Relaxed surfaces of BaUO3 (Pnma)

Miller indices refer to the conventional cell with roughly a = 6.2 Å, b = 8.8 Å, c = 6.3 Å. A slab's termination, or an adsorbate's site, needn't be the most stable one. Unless it was free, the lattice is the bulk crystal's, which may come from another functional.

A (131) slab (20 Ba, 60 O and 20 U atoms, net moment 40 μB), relaxed in r2SCAN with the first 41 atoms held:
100
Lattice="8.8598 0 0 4.2815 15.9345 0 0 0 29.2738" pbc="T T F"
O 8.602 7.757 12.087
U 0 0 12.438
U 4.43 0 12.438
O 4.54 8.177 12.789
O 2.236 0.072 12.88
O 3.91 11.268 12.89
Ba 2.162 2.964 13.112
Ba 6.505 3.036 13.065
O 9.054 10.679 13.279
O 8.92 13.847 13.33
O 6.616 5.742 13.421
U 4.38 6.12 13.66
U 8.81 6.12 13.66
O 2.145 6.499 13.899
O 8.566 1.561 14.041
O 4.122 14.328 13.99
Ba 6.599 9.276 14.208
Ba 11.115 9.205 14.255
O 4.85 0.972 14.43
O 6.525 12.168 14.44
O 4.221 4.063 14.531
U 4.331 12.24 14.882
U 8.761 12.24 14.882
O 9.019 4.483 15.233
O 8.39 7.574 15.334
O 10.996 12.312 15.324
Ba 6.406 15.276 15.509
Ba 10.923 15.205 15.557
O 4.674 6.985 15.724
O 4.54 10.152 15.774
O 2.236 2.047 15.865
U 4.43 2.426 16.104
U 8.86 2.426 16.104
O 6.624 2.805 16.343
O 8.602 10.634 16.435
O 8.467 13.801 16.485
Ba 6.735 5.511 16.699
Ba 2.218 5.582 16.652
O 11.005 8.474 16.884
O 4.751 13.213 16.875
O 8.7 0.369 16.976
O 4.274 15.453 8.176
O 4.486 1.985 8.79
U 4.3 13.553 8.832
O 6.557 13.625 8.789
U 8.7 13.435 8.939
O 10.862 13.774 9.071
Ba 2.173 0.645 9.169
Ba 6.672 0.588 9.323
O 8.784 5.709 9.563
O 2.153 3.552 9.923
O 4.443 8.235 9.894
O 4.299 11.75 9.968
U 4.35 3.543 10.074
U 8.823 3.766 10.15
O 8.47 15.051 10.346
O 6.576 3.743 10.362
Ba 2.16 6.803 10.459
O 8.771 11.915 10.453
Ba 6.495 6.669 10.602
O 8.903 1.627 10.799
O 4.484 14.421 10.884
U 4.306 9.799 11.148
O 10.879 9.455 11.219
U 8.768 9.84 11.331
O 4.135 5.268 11.513
O 6.629 10.026 11.56
O 4.283 2.131 11.719
Ba 6.469 12.802 11.744
Ba 11.024 12.933 11.742
O 10.895 15.896 12.081
O 9.077 4.457 12.189
U 8.815 8.54 17.27
U 4.381 8.553 17.348
O 4.226 4.129 17.592
O 4.636 0.738 17.709
O 6.619 8.645 17.759
Ba 6.558 11.497 18.023
O 8.902 6.358 18.083
Ba 10.789 11.523 18.081
O 9.126 3.235 18.277
O 10.981 14.358 18.279
U 8.727 14.59 18.464
U 4.318 14.756 18.491
O 6.527 15.037 18.545
O 4.021 9.943 18.848
O 4.477 6.904 19.118
O 8.575 12.686 19.129
Ba 6.706 1.861 19.174
O 9.145 9.249 19.216
Ba 2.237 1.673 19.311
O 6.701 4.808 19.477
U 4.448 4.801 19.642
U 8.926 4.94 19.688
O 2.252 5.122 19.737
O 8.739 0.321 19.832
O 4.424 2.869 20.227
Ba 6.842 7.889 20.23
Ba 2.153 7.859 20.284
O 8.831 6.566 20.962
